Relaxed structures from a DFT study of the etch step (*O)2SiF(OH) + HCl(g) → (*O)SiClF(OH) + *OH (HCl breaking the Si-O back bond) on α-quartz SiO2(0001) with 9.7 geminal silanols per nm²

They can include metastable forms and reference structures, such as a clean host or a free molecule. Learned potentials proposed many of the starting structures, and made any amorphous part.

A slab (ClFH28O83Si35), relaxed in r2SCAN+rVV10 with the first 56 atoms held:
148
Lattice="12.8783 0 0 -6.4392 11.153 0 0 0 25" pbc="T T F"
O 4.898 0.035 6
H 0.004 0.703 6.009
O 0.299 1.628 6
H 8.283 2.296 6.009
O 8.578 3.221 6
H 3.683 3.89 6.009
O 3.978 4.815 6
H -0.916 5.483 6.009
O -0.621 6.408 6
H 7.363 7.076 6.009
O 7.658 8.001 6
H 2.764 8.669 6.009
O 3.058 9.595 6
H -1.836 10.263 6.009
H 6.634 0.006 6.192
H 2.035 1.599 6.192
H 10.314 3.192 6.192
H 5.714 4.786 6.192
H 1.115 6.379 6.192
H -3.484 7.972 6.192
H 4.794 9.565 6.192
O 7.541 0.274 6.441
O 2.942 1.867 6.441
O -1.658 3.46 6.441
O 6.621 5.053 6.441
O 2.022 6.647 6.441
O -2.578 8.24 6.441
O 5.701 9.833 6.441
Si 4.106 0.968 7.098
Si -0.493 2.562 7.098
Si 7.786 4.155 7.098
Si 3.187 5.748 7.098
Si -1.413 7.341 7.098
Si 6.866 8.935 7.098
Si 2.267 10.528 7.098
O 9.677 0.513 7.697
O 5.077 2.107 7.697
O 0.478 3.7 7.697
O 8.757 5.293 7.697
O 4.157 6.887 7.697
O -0.442 8.48 7.697
O -5.042 10.073 7.697
O -0.869 1.538 8.291
O 7.41 3.131 8.291
O 2.81 4.724 8.291
O -1.789 6.317 8.291
O 6.49 7.911 8.291
O 1.891 9.504 8.291
O -2.709 11.097 8.291
Si 10.744 0.739 8.89
Si 6.144 2.333 8.89
Si 1.545 3.926 8.89
Si -3.054 5.519 8.89
Si 5.225 7.113 8.89
Si 0.625 8.706 8.89
Si -3.974 10.299 8.89
O 6.628 0.911 9.466
O 2.03 2.514 9.498
O 10.313 4.098 9.469
O 5.676 5.688 9.495
O 1.112 7.3 9.513
O -3.509 8.877 9.483
O 4.788 10.476 9.482
O 10.033 1.564 10.076
O 5.468 3.158 10.102
O 0.858 4.765 10.085
O 9.146 6.356 10.098
O 4.555 7.952 10.099
O -0.071 9.548 10.084
O -4.642 11.139 10.101
Si 1.745 1.48 10.707
Si 9.982 3.061 10.662
Si 5.403 4.653 10.706
Si 0.827 6.25 10.71
Si -3.773 7.852 10.704
Si 4.514 9.448 10.697
Si -0.097 11.045 10.685
O 0.275 1.696 11.346
O 8.511 3.306 11.269
O 4.899 0.154 11.361
O 3.943 4.824 11.375
O -0.633 6.463 11.365
O 7.666 8.074 11.401
O 3.06 9.661 11.366
O 7.478 0.119 11.809
O -1.8 3.255 11.829
O 6.53 4.901 11.84
O -2.621 8.101 11.813
O 5.656 9.694 11.815
O 2.861 1.71 11.861
O 1.953 6.442 11.858
Si 7.854 4.206 12.438
Si 4.186 1.047 12.505
Si -0.476 2.599 12.457
Si 3.237 5.723 12.52
Si -1.332 7.402 12.48
Si 6.93 8.998 12.511
Si 2.347 10.608 12.469
O 0.522 3.772 12.935
O 8.935 5.288 12.948
O 9.827 0.581 12.957
O -0.252 8.484 12.99
O 5.21 2.15 13.084
O 4.314 6.785 13.061
O -4.891 10.089 13.061
O 7.474 3.308 13.72
O 3.767 0.137 13.774
O -0.846 1.739 13.779
O 2.76 4.837 13.798
O -1.797 6.562 13.779
O 6.449 8.144 13.787
O 1.911 9.767 13.779
Si 1.405 4.088 14.248
Si -3.045 5.646 14.25
Si 10.752 0.859 14.268
Si 6.237 2.453 14.308
Si 5.243 7.212 14.322
Si 0.678 8.847 14.27
Si -3.874 10.352 14.286
O 4.947 10.715 14.948
O 6.933 1.167 14.989
H 1.256 1.954 15.004
O 1.859 2.71 15.005
O -2.297 4.407 14.971
O 6.065 6.013 15.033
O 1.427 7.596 14.97
O -3.141 9.088 14.954
H 6.522 0.295 15.159
H 10.19 3.525 15.15
O 0.555 5.066 15.238
H 0.99 6.74 15.166
H -3.566 8.223 15.152
H 4.524 9.864 15.158
H 8.925 1.594 15.32
O 9.872 1.811 15.273
H -0.401 4.875 15.282
H 5.711 5.126 15.256
H 7.945 6.357 15.252
O 8.905 6.542 15.254
H 3.337 7.874 15.291
O 4.292 8.071 15.332
H -1.192 9.51 15.308
O -0.244 9.728 15.296
F 1.742 0 15.381
O 5.517 3.432 15.395
H 4.986 3.038 16.11
H 2.772 2.4 16.39
Cl 3.558 2.12 17.416

A slab (ClFH28O83Si35), relaxed in r2SCAN+rVV10 with the first 56 atoms held:
148
Lattice="12.8783 0 0 -6.4392 11.153 0 0 0 25" pbc="T T F"
O 4.898 0.035 6
H 0.004 0.703 6.009
O 0.299 1.628 6
H 8.283 2.296 6.009
O 8.578 3.221 6
H 3.683 3.89 6.009
O 3.978 4.815 6
H -0.916 5.483 6.009
O -0.621 6.408 6
H 7.363 7.076 6.009
O 7.658 8.001 6
H 2.764 8.669 6.009
O 3.058 9.595 6
H -1.836 10.263 6.009
H 6.634 0.006 6.192
H 2.035 1.599 6.192
H 10.314 3.192 6.192
H 5.714 4.786 6.192
H 1.115 6.379 6.192
H -3.484 7.972 6.192
H 4.794 9.565 6.192
O 7.541 0.274 6.441
O 2.942 1.867 6.441
O -1.658 3.46 6.441
O 6.621 5.053 6.441
O 2.022 6.647 6.441
O -2.578 8.24 6.441
O 5.701 9.833 6.441
Si 4.106 0.968 7.098
Si -0.493 2.562 7.098
Si 7.786 4.155 7.098
Si 3.187 5.748 7.098
Si -1.413 7.341 7.098
Si 6.866 8.935 7.098
Si 2.267 10.528 7.098
O 9.677 0.513 7.697
O 5.077 2.107 7.697
O 0.478 3.7 7.697
O 8.757 5.293 7.697
O 4.157 6.887 7.697
O -0.442 8.48 7.697
O -5.042 10.073 7.697
O -0.869 1.538 8.291
O 7.41 3.131 8.291
O 2.81 4.724 8.291
O -1.789 6.317 8.291
O 6.49 7.911 8.291
O 1.891 9.504 8.291
O -2.709 11.097 8.291
Si 10.744 0.739 8.89
Si 6.144 2.333 8.89
Si 1.545 3.926 8.89
Si -3.054 5.519 8.89
Si 5.225 7.113 8.89
Si 0.625 8.706 8.89
Si -3.974 10.299 8.89
O 6.632 0.91 9.467
O 2.017 2.507 9.492
O 10.294 4.104 9.498
O 5.691 5.691 9.485
O 1.101 7.286 9.482
O -3.5 8.881 9.485
O 4.789 10.478 9.489
O 10.054 1.576 10.087
O 5.468 3.162 10.099
O 0.859 4.758 10.09
O 9.144 6.365 10.095
O 4.555 7.953 10.098
O -0.064 9.535 10.089
O -4.653 11.131 10.098
Si 1.732 1.472 10.7
Si 10.013 3.065 10.704
Si 5.422 4.658 10.699
Si 0.818 6.252 10.69
Si -3.766 7.858 10.706
Si 4.514 9.448 10.704
Si -0.105 11.034 10.675
O 4.868 0.111 11.306
O 0.274 1.673 11.362
O 8.558 3.28 11.372
O 3.962 4.855 11.363
O -0.635 6.463 11.358
O 7.678 8.097 11.409
O 3.055 9.666 11.363
O 7.45 0.1 11.819
O 2.86 1.7 11.84
O -1.731 3.284 11.835
O 6.559 4.901 11.822
O 1.954 6.48 11.816
O -2.618 8.099 11.821
O 5.649 9.685 11.834
Si 4.183 1.019 12.452
Si -0.437 2.586 12.493
Si 7.853 4.213 12.492
Si 3.25 5.79 12.473
Si -1.325 7.401 12.481
Si 6.933 9.002 12.528
Si 2.333 10.603 12.468
O 9.799 0.589 12.952
O 5.243 2.113 12.972
O 0.628 3.687 13
O 8.924 5.302 13.007
O 4.313 6.886 12.982
O -0.244 8.482 12.989
O -4.91 10.103 13.106
O 3.79 0.128 13.743
O -0.871 1.732 13.794
O 7.397 3.372 13.793
O 2.8 4.951 13.782
O -1.775 6.561 13.784
O 6.469 8.125 13.797
O 1.919 9.754 13.784
Si 10.714 0.876 14.268
Si 6.156 2.453 14.271
Si 1.542 4.069 14.279
Si -3.018 5.654 14.284
Si 5.24 7.197 14.275
Si 0.68 8.839 14.274
Si -3.865 10.385 14.3
O 5.988 5.935 14.947
O 6.904 1.201 14.967
O 2.293 2.82 15
O -2.27 4.407 14.987
O 1.428 7.581 14.972
O -3.141 9.131 14.996
O 4.867 10.719 14.973
H 4.419 9.867 15.084
H 6.502 0.334 15.171
H 10.204 3.529 15.163
H 5.57 5.08 15.17
H 0.999 6.726 15.176
H -3.566 8.272 15.212
H 8.879 1.639 15.29
O 9.83 1.84 15.258
H 1.831 2.03 15.306
H 4.272 3.137 15.283
O 5.226 3.327 15.295
H -0.332 4.779 15.275
O 0.625 4.967 15.289
O 8.972 6.566 15.312
H 3.345 7.833 15.306
O 4.3 8.038 15.329
H -1.187 9.5 15.314
O -0.238 9.718 15.303
F 1.812 0.112 15.385
H 8.018 6.387 15.364
H 5.711 8.602 16.819
Cl 6.911 8.581 17.287

A slab (ClFH28O83Si35), relaxed in r2SCAN+rVV10 with the first 56 atoms held:
148
Lattice="12.8783 0 0 -6.4392 11.153 0 0 0 25" pbc="T T F"
O 4.898 0.035 6
H 0.004 0.703 6.009
O 0.299 1.628 6
H 8.283 2.296 6.009
O 8.578 3.221 6
H 3.683 3.89 6.009
O 3.978 4.815 6
H -0.916 5.483 6.009
O -0.621 6.408 6
H 7.363 7.076 6.009
O 7.658 8.001 6
H 2.764 8.669 6.009
O 3.058 9.595 6
H -1.836 10.263 6.009
H 6.634 0.006 6.192
H 2.035 1.599 6.192
H 10.314 3.192 6.192
H 5.714 4.786 6.192
H 1.115 6.379 6.192
H -3.484 7.972 6.192
H 4.794 9.565 6.192
O 7.541 0.274 6.441
O 2.942 1.867 6.441
O -1.658 3.46 6.441
O 6.621 5.053 6.441
O 2.022 6.647 6.441
O -2.578 8.24 6.441
O 5.701 9.833 6.441
Si 4.106 0.968 7.098
Si -0.493 2.562 7.098
Si 7.786 4.155 7.098
Si 3.187 5.748 7.098
Si -1.413 7.341 7.098
Si 6.866 8.935 7.098
Si 2.267 10.528 7.098
O 9.677 0.513 7.697
O 5.077 2.107 7.697
O 0.478 3.7 7.697
O 8.757 5.293 7.697
O 4.157 6.887 7.697
O -0.442 8.48 7.697
O -5.042 10.073 7.697
O -0.869 1.538 8.291
O 7.41 3.131 8.291
O 2.81 4.724 8.291
O -1.789 6.317 8.291
O 6.49 7.911 8.291
O 1.891 9.504 8.291
O -2.709 11.097 8.291
Si 10.744 0.739 8.89
Si 6.144 2.333 8.89
Si 1.545 3.926 8.89
Si -3.054 5.519 8.89
Si 5.225 7.113 8.89
Si 0.625 8.706 8.89
Si -3.974 10.299 8.89
O 6.632 0.911 9.466
O 2.024 2.511 9.496
O 10.298 4.1 9.486
O 5.686 5.688 9.486
O 1.106 7.293 9.497
O -3.506 8.88 9.488
O 4.788 10.475 9.482
O 10.045 1.568 10.083
O 5.468 3.158 10.101
O 0.859 4.764 10.087
O 9.144 6.361 10.096
O 4.553 7.95 10.098
O -0.065 9.543 10.088
O -4.647 11.136 10.099
Si 1.74 1.478 10.705
Si 9.998 3.06 10.686
Si 5.412 4.656 10.698
Si 0.827 6.253 10.702
Si -3.771 7.854 10.707
Si 4.51 9.447 10.696
Si -0.096 11.041 10.681
O 4.889 0.134 11.336
O 8.532 3.28 11.325
O 0.278 1.688 11.359
O 3.953 4.841 11.364
O -0.628 6.47 11.368
O 7.67 8.083 11.409
O 3.053 9.664 11.357
O 7.47 0.114 11.815
O 2.866 1.704 11.849
O -1.764 3.27 11.832
O 6.546 4.901 11.825
O 1.961 6.466 11.835
O -2.623 8.098 11.821
O 5.646 9.687 11.821
Si 4.187 1.031 12.481
Si -0.451 2.601 12.478
Si 7.854 4.209 12.46
Si 3.251 5.759 12.496
Si -1.329 7.403 12.486
Si 6.924 9 12.516
Si 2.345 10.604 12.468
O 9.824 0.577 12.955
O 5.226 2.125 13.043
O 0.576 3.746 12.963
O 8.938 5.292 12.96
O 4.33 6.834 13.014
O -0.261 8.493 13.003
O -4.91 10.105 13.074
O 3.778 0.118 13.753
O -0.855 1.745 13.79
O 7.432 3.361 13.767
O 2.79 4.898 13.788
O -1.788 6.558 13.785
O 6.461 8.148 13.802
O 1.919 9.755 13.777
Si 10.744 0.866 14.268
Si 6.205 2.456 14.295
Si 1.486 4.074 14.262
Si -3.034 5.642 14.258
Si 5.236 7.22 14.304
Si 0.683 8.843 14.275
Si -3.862 10.341 14.27
O 6.947 1.189 14.967
O 2.094 2.758 14.99
O -2.295 4.401 14.978
O 6.032 5.995 15.004
O 1.427 7.581 14.963
O -3.151 9.075 14.951
O 4.933 10.722 14.961
H -3.574 8.205 15.139
H 6.534 0.328 15.182
H 1.511 2.027 15.216
H 10.189 3.518 15.151
H 5.641 5.126 15.224
H 0.998 6.722 15.158
H 4.503 9.872 15.155
H 8.901 1.606 15.293
O 9.851 1.816 15.266
H -0.361 4.832 15.264
O 0.596 5.017 15.26
H 7.955 6.351 15.256
O 8.913 6.54 15.263
H 3.327 7.865 15.277
O 4.28 8.066 15.32
O -0.211 9.732 15.318
F 1.795 0.001 15.406
O 5.385 3.391 15.358
H -1.157 9.521 15.36
H 4.556 3.039 15.706
H 3.069 0.601 16.85
Cl 4.235 0.905 17.298

A slab (ClFH28O83Si35), relaxed in r2SCAN+rVV10 with the first 56 atoms held:
148
Lattice="12.8783 0 0 -6.4392 11.153 0 0 0 25" pbc="T T F"
O 4.898 0.035 6
H 0.004 0.703 6.009
O 0.299 1.628 6
H 8.283 2.296 6.009
O 8.578 3.221 6
H 3.683 3.89 6.009
O 3.978 4.815 6
H -0.916 5.483 6.009
O -0.621 6.408 6
H 7.363 7.076 6.009
O 7.658 8.001 6
H 2.764 8.669 6.009
O 3.058 9.595 6
H -1.836 10.263 6.009
H 6.634 0.006 6.192
H 2.035 1.599 6.192
H 10.314 3.192 6.192
H 5.714 4.786 6.192
H 1.115 6.379 6.192
H -3.484 7.972 6.192
H 4.794 9.565 6.192
O 7.541 0.274 6.441
O 2.942 1.867 6.441
O -1.658 3.46 6.441
O 6.621 5.053 6.441
O 2.022 6.647 6.441
O -2.578 8.24 6.441
O 5.701 9.833 6.441
Si 4.106 0.968 7.098
Si -0.493 2.562 7.098
Si 7.786 4.155 7.098
Si 3.187 5.748 7.098
Si -1.413 7.341 7.098
Si 6.866 8.935 7.098
Si 2.267 10.528 7.098
O 9.677 0.513 7.697
O 5.077 2.107 7.697
O 0.478 3.7 7.697
O 8.757 5.293 7.697
O 4.157 6.887 7.697
O -0.442 8.48 7.697
O -5.042 10.073 7.697
O -0.869 1.538 8.291
O 7.41 3.131 8.291
O 2.81 4.724 8.291
O -1.789 6.317 8.291
O 6.49 7.911 8.291
O 1.891 9.504 8.291
O -2.709 11.097 8.291
Si 10.744 0.739 8.89
Si 6.144 2.333 8.89
Si 1.545 3.926 8.89
Si -3.054 5.519 8.89
Si 5.225 7.113 8.89
Si 0.625 8.706 8.89
Si -3.974 10.299 8.89
O 6.628 0.911 9.467
O 2.03 2.514 9.498
O 10.315 4.098 9.469
O 5.676 5.688 9.495
O 1.113 7.301 9.515
O -3.509 8.877 9.483
O 4.789 10.477 9.482
O 10.032 1.564 10.075
O 5.467 3.158 10.102
O 0.858 4.766 10.084
O 9.145 6.356 10.097
O 4.554 7.952 10.098
O -0.072 9.549 10.084
O -4.641 11.139 10.102
Si 1.745 1.48 10.707
Si 9.981 3.061 10.661
Si 5.401 4.652 10.705
Si 0.825 6.25 10.71
Si -3.774 7.852 10.703
Si 4.513 9.448 10.696
Si -0.098 11.045 10.685
O 0.274 1.696 11.345
O 8.509 3.309 11.263
O 4.898 0.154 11.362
O 3.94 4.824 11.374
O -0.636 6.463 11.363
O 7.663 8.074 11.396
O 3.057 9.662 11.363
O 7.476 0.119 11.809
O -1.802 3.253 11.829
O 6.526 4.9 11.842
O -2.624 8.1 11.814
O 5.653 9.692 11.816
O 2.861 1.71 11.861
O 1.949 6.439 11.862
Si 7.853 4.206 12.436
Si 4.184 1.046 12.506
Si -0.478 2.599 12.456
Si 3.235 5.72 12.522
Si -1.334 7.401 12.48
Si 6.928 8.996 12.509
Si 2.347 10.607 12.467
O 0.521 3.771 12.933
O 8.932 5.289 12.946
O 9.826 0.58 12.956
O -0.253 8.482 12.99
O 5.208 2.148 13.087
O 4.31 6.783 13.065
O -4.893 10.087 13.06
O 7.476 3.304 13.716
O 3.765 0.134 13.774
O -0.846 1.738 13.778
O 2.759 4.83 13.799
O -1.798 6.559 13.777
O 6.45 8.138 13.783
O 1.912 9.764 13.777
Si 1.401 4.087 14.247
Si -3.046 5.642 14.247
Si 10.753 0.855 14.266
Si 6.241 2.45 14.306
Si 5.245 7.207 14.322
Si 0.678 8.845 14.268
Si -3.875 10.347 14.284
O -3.139 9.08 14.945
O 4.954 10.71 14.939
O 6.938 1.163 14.985
H 1.232 1.963 15.011
O 1.846 2.71 15.01
O -2.296 4.4 14.962
O 6.069 6.007 15.028
O 1.427 7.596 14.971
H 10.19 3.52 15.148
H -3.565 8.218 15.149
H 6.524 0.292 15.157
O 0.549 5.072 15.23
H 0.989 6.74 15.165
H 4.53 9.862 15.16
H 8.926 1.586 15.319
O 9.873 1.802 15.277
H -0.407 4.881 15.272
H 5.715 5.12 15.255
H 7.945 6.349 15.252
O 8.906 6.533 15.257
H 3.344 7.871 15.297
O 4.299 8.065 15.338
H -1.193 9.51 15.301
O -0.244 9.727 15.293
O 5.526 3.428 15.398
F -4.697 11.14 15.385
H 4.994 3.027 16.108
H 2.788 2.354 16.385
Cl 3.589 2.042 17.387

A slab (ClFH28O83Si35), relaxed in r2SCAN+rVV10 with the first 56 atoms held:
148
Lattice="12.8783 0 0 -6.4392 11.153 0 0 0 25" pbc="T T F"
O 4.898 0.035 6
H 0.004 0.703 6.009
O 0.299 1.628 6
H 8.283 2.296 6.009
O 8.578 3.221 6
H 3.683 3.89 6.009
O 3.978 4.815 6
H -0.916 5.483 6.009
O -0.621 6.408 6
H 7.363 7.076 6.009
O 7.658 8.001 6
H 2.764 8.669 6.009
O 3.058 9.595 6
H -1.836 10.263 6.009
H 6.634 0.006 6.192
H 2.035 1.599 6.192
H 10.314 3.192 6.192
H 5.714 4.786 6.192
H 1.115 6.379 6.192
H -3.484 7.972 6.192
H 4.794 9.565 6.192
O 7.541 0.274 6.441
O 2.942 1.867 6.441
O -1.658 3.46 6.441
O 6.621 5.053 6.441
O 2.022 6.647 6.441
O -2.578 8.24 6.441
O 5.701 9.833 6.441
Si 4.106 0.968 7.098
Si -0.493 2.562 7.098
Si 7.786 4.155 7.098
Si 3.187 5.748 7.098
Si -1.413 7.341 7.098
Si 6.866 8.935 7.098
Si 2.267 10.528 7.098
O 9.677 0.513 7.697
O 5.077 2.107 7.697
O 0.478 3.7 7.697
O 8.757 5.293 7.697
O 4.157 6.887 7.697
O -0.442 8.48 7.697
O -5.042 10.073 7.697
O -0.869 1.538 8.291
O 7.41 3.131 8.291
O 2.81 4.724 8.291
O -1.789 6.317 8.291
O 6.49 7.911 8.291
O 1.891 9.504 8.291
O -2.709 11.097 8.291
Si 10.744 0.739 8.89
Si 6.144 2.333 8.89
Si 1.545 3.926 8.89
Si -3.054 5.519 8.89
Si 5.225 7.113 8.89
Si 0.625 8.706 8.89
Si -3.974 10.299 8.89
O 6.602 0.906 9.486
O 2.042 2.534 9.541
O 10.298 4.102 9.489
O 5.705 5.698 9.49
O 1.128 7.296 9.479
O -3.496 8.888 9.501
O 4.792 10.466 9.457
O 10.058 1.576 10.09
O 5.48 3.164 10.106
O 0.85 4.779 10.079
O 9.151 6.364 10.101
O 4.483 7.933 10.061
O -0.064 9.536 10.097
O -4.659 11.151 10.071
Si 4.424 9.432 10.642
Si 1.731 1.468 10.724
Si 10.015 3.069 10.7
Si 5.427 4.663 10.698
Si 0.841 6.269 10.69
Si -3.789 7.858 10.713
Si -0.124 11.031 10.697
O 2.946 9.714 11.224
O 0.258 1.697 11.337
O 4.853 0.081 11.36
O 8.559 3.3 11.36
O 3.965 4.848 11.357
O -0.607 6.539 11.353
O 7.635 8.091 11.376
O -1.741 3.298 11.84
O 6.556 4.906 11.829
O 1.977 6.478 11.823
O 5.48 9.6 11.834
O 7.412 0.131 11.857
O 2.841 1.631 11.905
O -2.655 8.1 11.855
Si 6.855 9.039 12.448
Si 2.327 10.613 12.418
Si 4.132 0.911 12.539
Si -0.444 2.59 12.485
Si 7.844 4.205 12.494
Si 3.272 5.781 12.483
Si -1.324 7.436 12.489
O -5.164 10.343 12.807
O 9.819 0.568 12.915
O 0.621 3.697 12.986
O 4.359 6.849 12.996
H -4.221 10.271 12.986
O 8.895 5.291 13.058
O -0.295 8.543 13.061
O 5.146 1.959 13.204
O 7.366 3.316 13.748
O 1.99 9.694 13.702
O -2.777 11.012 13.712
O -0.879 1.741 13.786
O 2.817 4.913 13.773
O -1.744 6.531 13.757
O 6.498 8.187 13.776
Si 10.697 0.89 14.252
Si 1.543 4.055 14.263
Si -3.02 5.697 14.295
Si 5.284 7.245 14.273
Si 0.775 8.799 14.259
Si 6.179 2.42 14.366
O 1.504 7.476 14.839
O 2.251 2.783 14.993
O 6.082 6.016 14.965
O 4.813 10.772 15.04
O 7.012 1.225 15.07
O -2.33 4.47 15.083
H 1.054 6.643 15.088
H 4.45 9.874 15.124
O 9.806 1.901 15.187
H 10.169 3.565 15.171
H 5.681 5.162 15.213
H 6.657 0.359 15.342
H 8.862 1.671 15.268
H -0.327 4.789 15.268
O 0.634 4.95 15.288
H 8.058 6.596 15.277
O -3.858 6.732 15.254
H 3.378 7.837 15.259
O 4.321 8.075 15.3
Si -3.034 10.641 15.265
H 1.699 2.099 15.393
O 5.329 3.372 15.39
O 0.064 9.684 15.433
H 4.384 3.172 15.459
H -3.174 8.327 15.502
O -2.605 9.128 15.585
H -0.777 9.322 15.76
Cl -4.935 10.974 15.871
F 4.354 0.433 16.107

A slab (ClFH28O83Si35), relaxed in r2SCAN+rVV10 with the first 56 atoms held:
148
Lattice="12.8783 0 0 -6.4392 11.153 0 0 0 25" pbc="T T F"
O 4.898 0.035 6
H 0.004 0.703 6.009
O 0.299 1.628 6
H 8.283 2.296 6.009
O 8.578 3.222 6
H 3.683 3.89 6.009
O 3.978 4.815 6
H -0.916 5.483 6.009
O -0.621 6.408 6
H 7.363 7.076 6.009
O 7.658 8.001 6
H 2.764 8.669 6.009
O 3.058 9.595 6
H -1.836 10.263 6.009
H 6.634 0.006 6.192
H 2.035 1.599 6.192
H 10.314 3.192 6.192
H 5.714 4.786 6.192
H 1.115 6.379 6.192
H -3.484 7.972 6.192
H 4.794 9.565 6.192
O 7.541 0.274 6.441
O 2.942 1.867 6.441
O -1.658 3.46 6.441
O 6.621 5.054 6.441
O 2.022 6.647 6.441
O -2.578 8.24 6.441
O 5.701 9.833 6.441
Si 4.106 0.968 7.098
Si -0.493 2.562 7.098
Si 7.786 4.155 7.098
Si 3.186 5.748 7.098
Si -1.413 7.342 7.098
Si 6.866 8.935 7.098
Si 2.267 10.528 7.098
O 9.677 0.514 7.697
O 5.077 2.107 7.697
O 0.478 3.7 7.697
O 8.757 5.293 7.697
O 4.157 6.887 7.697
O -0.442 8.48 7.697
O -5.042 10.073 7.697
O -0.869 1.538 8.291
O 7.41 3.131 8.291
O 2.81 4.724 8.291
O -1.789 6.317 8.291
O 6.49 7.911 8.291
O 1.891 9.504 8.291
O -2.709 11.097 8.291
Si 10.744 0.739 8.89
Si 6.144 2.333 8.89
Si 1.545 3.926 8.89
Si -3.054 5.519 8.89
Si 5.224 7.113 8.89
Si 0.625 8.706 8.89
Si -3.974 10.299 8.89
O 6.597 0.907 9.489
O 2.041 2.529 9.533
O 10.3 4.105 9.494
O 5.709 5.701 9.492
O 1.122 7.293 9.479
O -3.48 8.89 9.491
O 4.79 10.468 9.466
O 10.058 1.576 10.088
O 5.478 3.167 10.101
O 0.857 4.773 10.085
O 9.148 6.377 10.097
O 4.479 7.931 10.06
O -0.068 9.533 10.095
O -4.663 11.144 10.077
Si 4.421 9.427 10.646
Si 1.74 1.465 10.72
Si 10.01 3.067 10.698
Si 5.429 4.663 10.697
Si 0.846 6.265 10.692
Si -3.76 7.874 10.716
Si -0.141 11.027 10.696
O 2.943 9.706 11.228
O 0.264 1.695 11.337
O 4.836 0.07 11.354
O 8.553 3.294 11.352
O 3.967 4.849 11.355
O -0.595 6.511 11.371
O 7.681 8.163 11.399
O -1.747 3.293 11.843
O 6.558 4.909 11.828
O 1.987 6.484 11.819
O -2.616 8.092 11.841
O 5.478 9.583 11.84
O 7.398 0.119 11.856
O 2.834 1.638 11.908
Si 2.316 10.609 12.413
Si 4.135 0.924 12.534
Si -0.442 2.595 12.475
Si 7.849 4.209 12.486
Si 3.275 5.781 12.48
Si -1.307 7.423 12.497
Si 6.857 9.047 12.477
O 9.806 0.576 12.894
O -5.125 10.318 12.907
O 0.615 3.695 12.999
O 8.912 5.293 13.029
O 4.36 6.845 13.001
O 5.18 2.019 13.097
O -0.263 8.52 13.062
H -5.554 10.888 13.557
O 1.998 9.703 13.714
O -0.86 1.704 13.761
O 7.389 3.33 13.755
O 2.816 4.911 13.767
O -1.741 6.53 13.771
O 6.496 8.169 13.787
O -2.686 11.119 13.783
Si 10.707 0.857 14.22
Si 6.176 2.423 14.31
Si 1.546 4.057 14.268
Si -3.014 5.676 14.282
Si 5.283 7.227 14.283
Si 0.792 8.79 14.267
O 1.538 7.473 14.845
O 4.894 10.71 14.913
O 6.991 1.203 14.999
O 2.267 2.792 15
O -2.307 4.432 15.036
O 6.08 5.992 14.966
H 1.083 6.647 15.105
H 4.479 9.849 15.102
H 8.871 1.618 15.243
O 9.826 1.817 15.211
H 10.176 3.543 15.163
H 5.678 5.135 15.203
H 6.615 0.36 15.307
H -0.324 4.791 15.264
O 0.638 4.944 15.3
H 8.045 6.526 15.272
O 9.008 6.666 15.267
H 3.379 7.819 15.272
O 4.325 8.051 15.318
Si -3.007 10.622 15.262
H 4.361 3.156 15.392
O 5.311 3.344 15.351
H -3.213 8.299 15.436
O 0.064 9.655 15.444
H 1.737 2.149 15.484
O -2.628 9.085 15.518
H -0.776 9.285 15.759
Cl -4.91 10.994 15.911
F 4.36 0.322 16.224
